Relaxed point defects in ThZnSbN (P4/nmm)

Each is one defect in a periodic cell, named by the atoms that it adds and removes. Nearby atoms may have rearranged, and its site needn't be the most stable one. Unless it was free, the lattice is the bulk crystal's, which may come from another functional.

Zn in place of one Th atom (N16Sb16Th15Zn17, charge -2), loosely relaxed in r2SCAN+rVV10:
64
Lattice="-8.3371 -8.3371 0 8.3371 -8.3371 0 0 -8.3371 9.589" pbc="T T T"
N -3.139 -13.537 0.042
N -1.044 -11.454 0.045
N -3.124 -9.383 0.041
N 5.199 -9.388 0.039
N -3.122 -5.206 0.043
N -1.041 -3.131 0.047
N -5.201 -11.469 0.053
N 3.139 -11.455 0.051
N 1.039 -9.379 0.059
N -1.037 -7.295 0.064
N 3.134 -7.294 0.067
N 1.038 -5.208 0.06
Zn 1.039 -15.626 0.19
Th 1.039 -11.525 1.144
Th -3.187 -7.297 1.15
Th 5.269 -7.297 1.144
Th 1.04 -3.066 1.15
Th -3.131 -11.466 1.162
Th 5.209 -11.465 1.162
Th 1.041 -7.296 1.173
Sb -1.041 -17.732 3.075
Sb -5.203 -13.56 3.113
Sb -1.033 -13.594 3.06
Sb 3.111 -13.579 3.061
Sb -5.21 -9.406 3.079
Sb -1.059 -9.413 3.119
Sb 3.133 -9.418 3.11
Sb -1.058 -5.228 3.122
Zn -1.093 -19.784 4.843
Zn -3.097 -17.732 4.821
Zn 1.048 -17.678 4.755
Zn -5.171 -15.658 4.827
Zn -1.017 -15.653 4.792
Zn 3.102 -15.652 4.772
Zn -7.288 -13.482 4.81
Zn -3.085 -13.497 4.804
Zn 1.042 -13.537 4.762
Zn 5.168 -13.489 4.81
Zn -1.089 -11.533 4.828
Zn 3.158 -11.527 4.834
Zn -3.154 -9.402 4.832
Zn 1.048 -9.385 4.804
Zn -1.071 -7.319 4.848
Zn -5.168 -11.457 4.851
Sb 1.041 -19.738 6.53
Sb -3.087 -15.604 6.532
Sb 1.053 -15.602 6.542
Sb 5.172 -15.607 6.529
Sb 1.038 -11.465 6.526
Sb 1.058 -7.263 6.516
Sb -3.119 -11.454 6.617
Sb 5.204 -11.438 6.613
Th -1.039 -21.88 8.505
Th -5.214 -17.707 8.509
Th -1.039 -17.71 8.53
Th 3.127 -17.712 8.529
Th -5.211 -13.548 8.506
Th -1.037 -13.547 8.533
Th 3.126 -13.545 8.532
Th -1.036 -9.374 8.508
N 1.039 -21.826 9.526
N -5.153 -15.628 9.539
N 7.24 -15.628 9.533
N 1.04 -9.435 9.533
